Relaxed surfaces of HfWSi (P-62m)

Miller indices refer to the conventional cell with roughly a = 7.1 Å, c = 3.4 Å. A slab's termination, or an adsorbate's site, needn't be the most stable one. Unless it was free, the lattice is the bulk crystal's, which may come from another functional.

A (11-21) slab (9 Hf, 9 Si and 9 W atoms), relaxed in r2SCAN with the first 9 atoms held:
27
Lattice="7.8223 0 0 -1.6198 7.6528 0 0 0 21.156" pbc="T T F"
Si 6.966 2.161 9.962
Si 0.672 7.263 9.962
Hf 4.952 0.294 10.215
Hf -0.738 4.905 10.215
W 4.63 3.226 10.597
W 2.198 5.197 10.597
Hf 1.804 2.226 10.688
Si 4.583 5.654 11.194
W 6.157 7.597 11.156
Si 5.257 0.187 7.495
Si -0.906 5.182 7.495
Hf 5.547 2.892 7.881
Hf 1.68 6.026 7.881
W 3.003 1.383 8.195
W 0.731 3.224 8.195
Hf 0.241 0.297 8.285
Si 3.122 3.852 8.525
W 4.666 5.757 8.649
Hf 6.544 2.172 12.594
Hf 0.769 6.852 12.594
Si 3.879 1.476 12.66
Si 0.641 4.1 12.66
Hf 3.395 4.189 13.001
W 6.138 5.218 13.005
W 3.834 7.085 13.005
W 1.474 1.818 13.403
Si 6.159 7.599 13.866

A (11-21) slab (9 Hf, 9 Si and 9 W atoms), relaxed in r2SCAN with the first 15 atoms held:
27
Lattice="7.8223 0 0 -1.6198 7.6528 0 0 0 21.156" pbc="T T F"
Si 5.257 0.187 6.245
Si -0.906 5.182 6.245
Hf 5.547 2.892 6.631
Hf 1.68 6.026 6.631
W 3.003 1.383 6.945
W 0.731 3.224 6.945
Hf 0.241 0.297 7.035
Si 3.122 3.852 7.275
W 4.666 5.757 7.399
Si 6.966 2.161 8.712
Si 0.672 7.263 8.712
Hf 4.952 0.294 8.965
Hf -0.738 4.905 8.965
W 4.63 3.226 9.347
W 2.198 5.197 9.347
Hf 1.814 2.238 9.515
Si 4.587 5.66 9.814
W 6.176 7.62 9.925
Hf 6.55 2.194 11.349
Hf 0.79 6.862 11.349
Si 3.909 1.471 11.44
Si 0.629 4.129 11.44
Hf 3.4 4.194 11.723
W 6.078 5.279 11.725
W 3.905 7.04 11.725
W 1.498 1.849 12.194
Si 6.2 7.65 12.633

A (11-21) slab (9 Hf, 9 Si and 9 W atoms), relaxed in r2SCAN with the first 14 atoms held:
27
Lattice="7.8223 0 0 -1.6198 7.6528 0 0 0 21.156" pbc="T T F"
Si 6.159 7.599 6.04
W 1.474 1.818 6.503
Hf 3.395 4.189 6.905
W 6.138 5.218 6.901
W 3.834 7.085 6.901
Si 3.879 1.476 7.246
Si 0.641 4.1 7.246
Hf 6.544 2.172 7.312
Hf 0.769 6.852 7.312
Si 4.583 5.654 8.712
W 6.157 7.597 8.75
Hf 1.804 2.226 9.218
W 4.63 3.226 9.309
W 2.198 5.197 9.309
Hf 4.861 0.288 9.613
Hf -0.724 4.816 9.613
Si 6.991 2.1 9.953
Si 0.607 7.274 9.953
W 4.664 5.755 11.24
Si 3.123 3.853 11.389
Hf 0.228 0.281 11.641
W 2.991 1.382 11.706
W 0.733 3.212 11.706
Hf 5.545 2.885 12.007
Hf 1.675 6.022 12.007
Si 5.247 0.183 12.363
Si -0.907 5.171 12.363

A (11-21) slab with H added as an adsorbate (1 H, 9 Hf, 9 Si and 9 W atoms), relaxed in r2SCAN with the first 14 atoms held:
28
Lattice="7.8223 0 0 -1.6198 7.6528 0 0 0 21.156" pbc="T T F"
Si 6.159 7.599 6.04
W 1.474 1.818 6.503
Hf 3.395 4.189 6.905
W 6.138 5.218 6.901
W 3.834 7.085 6.901
Si 3.879 1.476 7.246
Si 0.641 4.1 7.246
Hf 6.544 2.172 7.312
Hf 0.769 6.852 7.312
Si 4.583 5.654 8.712
W 6.157 7.597 8.75
Hf 1.804 2.226 9.218
W 4.63 3.226 9.309
W 2.198 5.197 9.309
Hf 4.862 0.29 9.612
Hf -0.726 4.827 9.621
Si 0.612 7.267 9.923
Si 6.999 2.088 9.962
W 4.648 5.758 11.245
Si 3.116 3.856 11.411
Hf 0.266 0.239 11.653
W 2.97 1.37 11.73
W 0.726 3.253 11.683
Hf 5.54 2.874 11.991
Hf 1.646 6.052 12.017
Si 5.283 0.184 12.351
Si -0.927 5.136 12.358
H 2.125 0.113 12.8

A (11-21) slab with H added as an adsorbate (1 H, 9 Hf, 9 Si and 9 W atoms), relaxed in r2SCAN with the first 15 atoms held:
28
Lattice="7.8223 0 0 -1.6198 7.6528 0 0 0 21.156" pbc="T T F"
Si 5.257 0.187 6.245
Si -0.906 5.182 6.245
Hf 5.547 2.892 6.631
Hf 1.68 6.026 6.631
W 3.003 1.383 6.945
W 0.731 3.224 6.945
Hf 0.241 0.297 7.035
Si 3.122 3.852 7.275
W 4.666 5.757 7.399
Si 6.966 2.161 8.712
Si 0.672 7.263 8.712
Hf 4.952 0.294 8.965
Hf -0.738 4.905 8.965
W 4.63 3.226 9.347
W 2.198 5.197 9.347
Hf 1.82 2.247 9.528
Si 4.575 5.645 9.817
W 6.171 7.614 9.912
Hf 6.563 2.225 11.346
Hf 0.815 6.882 11.346
Si 3.96 1.452 11.367
Si 0.601 4.175 11.37
W 6.057 5.337 11.738
W 3.965 7.03 11.737
Hf 3.376 4.164 11.836
W 1.607 1.983 12.253
Si 0.075 0.094 12.588
H 2.508 3.092 13.375

A (11-21) slab with H added as an adsorbate (1 H, 9 Hf, 9 Si and 9 W atoms), relaxed in r2SCAN with the first 15 atoms held:
28
Lattice="7.8223 0 0 -1.6198 7.6528 0 0 0 21.156" pbc="T T F"
Si 5.257 0.187 6.245
Si -0.906 5.182 6.245
Hf 5.547 2.892 6.631
Hf 1.68 6.026 6.631
W 3.003 1.383 6.945
W 0.731 3.224 6.945
Hf 0.241 0.297 7.035
Si 3.122 3.852 7.275
W 4.666 5.757 7.399
Si 6.966 2.161 8.712
Si 0.672 7.263 8.712
Hf 4.952 0.294 8.965
Hf -0.738 4.905 8.965
W 4.63 3.226 9.347
W 2.198 5.197 9.347
Hf 1.811 2.232 9.511
Si 4.592 5.661 9.829
W 6.179 7.617 9.885
Hf 0.775 6.832 11.346
Si 3.879 1.438 11.394
Hf 6.516 2.203 11.366
Si 0.642 4.117 11.423
Hf 3.419 4.14 11.748
W 3.872 7.06 11.698
W 6.059 5.208 11.759
W 1.488 1.851 12.192
Si 6.189 7.618 12.554
H 5.435 3.73 12.655

A (11-21) slab (15 Hf, 15 Si and 15 W atoms), relaxed in r2SCAN with the first 13 atoms held:
45
Lattice="7.8223 0 0 -1.6198 7.6528 0 0 0 26.0808" pbc="T T F"
Si 4.583 5.654 11.194
W 6.157 7.597 11.156
Si 3.819 1.495 12.425
Si 0.672 4.046 12.425
Hf 6.479 2.178 12.678
Hf 0.789 6.79 12.678
W 6.157 5.111 13.059
W 3.725 7.082 13.059
Hf 3.332 4.111 13.151
W 1.482 1.829 13.619
Si 6.11 7.539 13.656
Si 5.347 3.38 14.887
Si 2.199 5.93 14.887
Si 5.23 0.167 7.522
Si -0.92 5.151 7.522
Hf 5.543 2.866 7.89
Hf 1.656 6.016 7.89
W 2.978 1.369 8.206
W 0.722 3.196 8.206
Hf 0.219 0.271 8.308
Si 3.116 3.844 8.481
W 4.661 5.751 8.628
Si 6.965 2.113 9.992
Si 0.625 7.252 9.992
Hf 4.861 0.274 10.272
Hf -0.739 4.813 10.272
W 4.601 3.233 10.552
W 2.21 5.17 10.552
Hf 1.797 2.217 10.719
Hf 3.955 1.037 15.127
Hf 0.196 4.084 15.127
W 6.829 1.312 15.573
W -0.131 6.953 15.573
Hf 4.868 6.006 15.673
Si 1.403 1.731 16.004
W 2.999 3.7 16.188
Hf 5.463 2.989 17.519
Hf 1.793 5.963 17.519
Si 5.299 0.247 17.622
Si -0.856 5.236 17.622
Hf 0.24 0.296 17.93
W 2.923 1.43 17.917
W 0.794 3.156 17.917
W 4.557 5.622 18.378
Si 3.065 3.781 18.896

A (10-10) slab (9 Hf, 9 Si and 9 W atoms), relaxed in r2SCAN:
27
Lattice="3.4568 0 0 0 7.0171 0 0 0 31.9836" pbc="T T F"
Hf 0 4.856 7.622
Si 1.728 0.094 7.954
W 1.728 2.584 8.305
Si 0 3.481 9.893
W 1.728 5.304 9.853
Hf 0 0.756 10.024
W 1.728 2.627 11.454
Si 1.728 7.009 11.965
Hf 0 4.915 12.317
Hf 0 1.394 13.589
Si 1.728 3.5 13.963
W 1.728 6.102 14.426
W 1.728 1.786 15.992
Hf 0 4.214 15.992
Si 0 6.996 15.992
W 1.728 6.102 17.557
Si 1.728 3.5 18.02
Hf 0 1.394 18.394
Hf 0 4.915 19.666
Si 1.728 7.009 20.019
W 1.728 2.627 20.529
Hf 0 0.756 21.959
Si 0 3.481 22.09
W 1.728 5.304 22.131
W 1.728 2.584 23.678
Si 1.728 0.094 24.03
Hf 0 4.856 24.361

A (11-20) slab (18 Hf, 18 Si and 18 W atoms), relaxed in r2SCAN with the first 18 atoms held:
54
Lattice="6.9135 0 0 0 12.154 0 0 0 24.7282" pbc="T T F"
W 1.728 6.077 11.009
W 5.185 6.077 11.009
Hf 0 3.662 11.422
Hf 3.457 3.662 11.422
Hf 0 8.492 11.422
Hf 3.457 8.492 11.422
Hf 0 0 12.096
Hf 3.457 0 12.096
Si 1.728 2.026 12.816
Si 5.185 2.026 12.816
Si 0 6.077 12.816
Si 3.457 6.077 12.816
Si 1.728 10.128 12.816
Si 5.185 10.128 12.816
W 1.728 4.512 13.72
W 5.185 4.512 13.72
W 1.728 7.642 13.72
W 5.185 7.642 13.72
W 1.726 -0.001 7.547
W 5.187 -0.001 7.547
Hf 0 2.271 8.011
Hf 3.457 2.271 8.016
Hf 0 9.881 8.01
Hf 3.457 9.882 8.01
Hf 0 6.076 8.848
Hf 3.457 6.076 8.844
Si 1.727 4.024 9.286
Si 5.186 4.024 9.286
Si 1.729 8.13 9.285
Si 5.184 8.13 9.285
Si 0 12.151 9.343
Si 3.457 12.152 9.343
W 1.727 1.553 10.196
W 5.187 1.553 10.196
W 1.727 10.597 10.197
W 5.187 10.597 10.197
Hf 0 2.385 14.84
Hf 3.457 2.451 14.802
Hf 3.457 9.608 14.768
Hf 0 9.719 14.85
W 1.8 12.091 14.769
W 5.114 12.091 14.769
Hf 3.457 6.12 15.56
Hf 0 6.155 15.573
Si 1.73 4.033 16.27
Si 5.183 4.033 16.27
Si 1.705 8.2 16.338
Si 5.209 8.2 16.338
Si 0 11.977 16.573
Si 3.457 0.705 16.861
W 2.09 10.804 16.88
W 4.824 10.804 16.88
W 1.265 1.8 17.252
W 5.648 1.8 17.252

A (20-21) slab (30 Hf, 30 Si and 30 W atoms), relaxed in r2SCAN with the first 28 atoms held:
90
Lattice="9.8507 0 0 -4.9986 13.1138 0 0 0 26.4108" pbc="T T F"
Si 1.14 4.189 11.304
Si -1.359 10.746 11.304
Hf -1.579 4.645 11.392
Hf -4.079 11.202 11.392
W 5.421 4.001 12.064
W 2.922 10.558 12.064
Hf 2.866 2.584 12.737
Hf 0.367 9.141 12.737
Si 1.14 0.434 12.825
Si -1.359 6.991 12.825
Hf 8.271 0.169 13.205
W 5.421 1.099 13.24
W -0.072 2.76 13.171
Si 7.278 2.774 13.205
Hf 5.772 6.726 13.205
W 2.922 7.656 13.24
W -2.571 9.317 13.171
Si 4.779 9.331 13.205
Si 3.566 5.114 13.586
Si 1.067 11.671 13.586
Hf 0.847 5.57 13.674
Hf -1.653 12.126 13.674
W 7.847 4.925 14.347
W 5.348 11.482 14.347
Hf 5.292 3.509 15.019
Hf 2.793 10.066 15.019
Si 3.566 1.359 15.107
Si 1.067 7.916 15.107
Si 0.137 7.132 7.723
W -1.883 8.477 7.941
Si 3.492 5.091 8.336
Hf 5.254 7.162 8.349
Si 0.849 11.655 8.295
Hf 7.736 0.593 8.387
Si 2.166 0.923 8.425
Hf 0.858 4.672 8.693
W 4.711 0.849 8.792
W -1.877 6.006 8.763
W 2.288 7.298 8.81
Si 5.84 9.806 8.779
Hf -1.789 11.407 8.752
W -4.576 12.338 8.772
Si 8.369 3.362 8.895
Hf 5.746 3.767 9.184
Hf 3.146 10.322 9.165
W 0.266 9.298 9.286
W 3.075 2.959 9.651
Hf 0.391 1.667 10.424
Si 6.054 6.043 10.586
Hf -2.249 8.316 10.567
Si 3.54 12.585 10.607
W 0.518 6.728 10.663
W 7.342 1.804 10.834
W 4.772 8.356 10.839
W 3.026 0.181 10.874
Si 4.877 1.872 10.997
Hf 3.327 5.761 11.028
Si 2.286 8.484 10.952
Hf 0.819 12.312 10.996
Hf 0.87 1.128 15.409
Hf -1.6 7.624 15.408
Si -2.671 10.271 15.404
Si -0.148 3.728 15.484
W 2.357 3.713 15.542
W 5.389 8.571 15.543
W 7.865 2.028 15.589
W -0.175 10.212 15.565
Si 6.006 6.019 15.832
Si 3.498 12.591 15.789
Hf 3.276 6.623 15.911
Hf 0.784 13.109 15.972
W -2.082 12.315 16.745
W 0.575 5.812 16.797
Hf 5.267 11.062 17.199
Hf 7.822 4.593 17.264
Si 6.056 2.532 17.518
Si 3.658 8.898 17.598
W -1.799 9.621 17.588
W 2.386 11.217 17.634
Hf 3.357 2.013 17.651
W 0.381 2.798 17.713
W 4.669 4.749 17.719
Hf 0.982 8.639 17.651
Hf 5.905 7.446 18.041
Si -0.032 11.406 17.982
Si 1.171 0.465 18.083
Hf 8.256 0.772 18.069
Si 2.188 4.367 18.125
Si -1.213 7.164 18.116
W 3.151 6.58 18.603

A (10-11) slab (24 Hf, 24 Si and 24 W atoms), relaxed in r2SCAN:
72
Lattice="7.0171 0 0 0 13.9827 0 0 0 27.0187" pbc="T T F"
Si 6.91 13.922 7.376
Hf 2.597 13.941 7.679
Si 3.407 2.465 7.995
Si 6.948 9.378 8.026
W 0.9 2.065 8.281
W 4.381 8.712 8.394
Hf 5.744 11.827 8.748
Hf 2.184 4.843 8.798
W 5.21 0.878 8.922
W 1.794 7.934 8.963
Hf 5.59 3.728 9.311
Hf 2.11 10.712 9.358
Si 6.977 6.089 9.792
W 4.377 6.595 9.776
W 0.899 13.483 9.771
Si 3.557 13 9.952
Si 6.991 1.707 10.52
Hf 2.814 1.645 10.58
Si 3.493 8.721 10.639
Hf 6.303 8.654 10.591
Si 3.539 4.331 11.006
Si 0.04 11.31 11.025
W 0.927 3.939 11.122
W 4.45 10.926 11.222
Hf 2.044 6.588 11.689
Hf 5.638 13.559 11.707
W 5.207 2.586 11.967
W 1.705 9.575 12.035
Hf 5.668 5.558 12.296
Hf 2.148 12.52 12.326
W 0.922 1.215 12.759
W 4.429 8.199 12.819
Si 3.544 0.788 13.033
Si 0.013 7.808 13.065
Si 0.025 3.423 13.46
Hf 2.824 3.393 13.5
Hf 6.332 10.435 13.518
Si 3.534 10.404 13.559
Si 3.521 6.02 13.954
Si 0.035 13.04 13.986
W 0.92 5.629 14.2
W 4.431 12.613 14.26
Hf 5.656 1.308 14.693
Hf 2.16 8.27 14.723
W 5.214 4.253 14.984
W 1.699 11.242 15.051
Hf 2.129 0.268 15.312
Hf 5.552 7.24 15.329
W 0.941 2.902 15.797
W 4.436 9.889 15.897
Si 3.549 2.518 15.994
Si 0.03 9.497 16.012
Si 7.002 5.107 16.38
Hf 2.795 5.174 16.428
Hf 6.322 12.183 16.439
Si 3.483 12.121 16.499
Si 0.048 0.828 17.067
W 4.407 0.345 17.248
W 0.868 7.233 17.242
Si 3.468 7.739 17.226
Hf 5.619 3.116 17.661
Hf 2.081 10.1 17.708
W 5.302 5.894 18.056
W 1.702 12.95 18.097
Hf 5.693 8.985 18.22
Hf 2.235 2.001 18.27
W 0.873 5.116 18.624
W 4.409 11.763 18.738
Si 3.439 4.45 18.993
Si 6.916 11.363 19.023
Hf 6.106 13.869 19.34
Si 3.401 13.888 19.642

A (21-31) slab (18 Hf, 18 Si and 18 W atoms), relaxed in r2SCAN with the first 18 atoms held:
54
Lattice="7.8223 0 0 -0.0922 9.8503 0 0 0 25.7182" pbc="T T F"
Hf 5.556 3.911 11.326
W 0.67 4.289 11.623
W 4.63 6.753 11.565
Si 5.439 1.191 11.767
W 3.102 2.381 12.115
Si 3.055 4.881 12.086
Si 0.672 8.571 12.405
Hf 0.277 1.436 12.454
Hf 3.332 9.296 12.479
Hf 7.084 6.352 13.239
W 2.198 6.73 13.536
W 6.157 9.193 13.478
Si 6.966 3.631 13.681
W 4.63 4.821 14.028
Si 4.583 7.321 13.999
Si 2.291 1.161 14.318
Hf 4.952 1.886 14.392
Hf 1.804 3.876 14.367
Hf 2.555 8.834 7.7
Si 0.255 0.264 7.913
W 1.914 2.251 7.927
Si 2.069 6.153 7.964
W 5.629 9.069 8.021
W 7.738 7.577 8.329
Si 5.308 3.529 8.597
Hf 0.131 4.389 8.747
Hf 4.84 6.398 8.696
Hf 3.999 1.344 9.538
W 6.968 1.824 9.538
W 3.005 4.206 9.46
Si 3.848 8.537 9.933
W 1.464 9.791 10.15
Si 1.473 2.415 10.267
Si 6.934 6.174 10.472
Hf 1.709 6.895 10.616
Hf 6.451 8.875 10.606
Hf 0.784 8.832 15.103
W 7.763 1.76 15.448
Si 0.68 6.076 15.534
W 3.713 9.172 15.488
Si 6.092 9.714 15.822
W 6.163 7.253 15.946
Hf 6.55 4.3 16.266
Hf 3.281 6.391 16.26
Si 3.906 3.665 16.542
Hf 2.364 1.435 16.958
W 1.442 4.235 17.204
W 5.492 1.652 17.307
Si 2.086 8.635 17.559
W 7.598 9.754 17.76
Si 7.792 2.457 18.025
Hf 0.158 6.749 18.029
Hf 4.867 8.765 18.027
Si 5.362 6.103 18.128

A (30-31) slab (18 Hf, 18 Si and 18 W atoms), relaxed in r2SCAN with the first 21 atoms held:
54
Lattice="7.0171 0 0 3.5085 12.0197 0 0 0 25.4862" pbc="T T F"
W 1.701 1.401 10.995
Si 7.017 5.408 10.995
Si 3.509 9.414 10.995
W 4.412 5.175 11.393
Hf 2.114 7.096 11.533
Si 3.509 2.892 11.869
Hf 6.297 2.892 11.869
Hf 5.623 10.709 12.205
W 4.412 0.61 12.346
Si 7.017 0.377 12.743
W 1.701 4.384 12.743
Si 7.017 8.39 12.743
W 4.412 8.157 13.14
Hf 9.131 10.078 13.281
Si 3.509 5.875 13.617
Hf 6.297 5.875 13.617
Hf 2.114 1.672 13.953
W 4.412 3.592 14.094
Si 7.017 3.359 14.491
W 8.718 7.366 14.491
Si 7.017 11.373 14.491
Si 3.397 11.29 7.636
W 7.963 11.166 8.078
Hf 2.167 1.106 8.209
Si 6.9 8.844 8.213
Hf 2.69 8.874 8.541
Hf 5.636 4.714 8.874
W 7.856 6.685 8.96
W 5.254 10.532 9.145
Si 6.961 2.397 9.232
Si 3.363 6.291 9.175
W 4.437 2.2 9.615
Hf 2.078 4.02 9.844
Hf 9.783 11.907 10.219
Si 7.024 11.964 10.186
Hf 5.587 7.728 10.436
W 7.89 9.648 10.547
Hf 5.509 1.07 14.93
W 4.405 11.153 14.962
Hf 6.292 8.913 15.233
Si 3.489 8.879 15.291
Hf 2.035 4.718 15.684
W 4.383 6.668 15.9
Si 6.943 6.409 16.254
Si 3.46 2.442 16.414
W 8.859 10.424 16.356
W 0.762 1.898 16.616
Hf 5.619 4.108 16.613
Hf 6.441 11.906 16.981
Hf 9.149 7.672 17.298
W 4.674 9.086 17.422
Si 3.825 11.499 17.494
W 5.585 1.277 17.608
Si 7.087 9.449 17.841
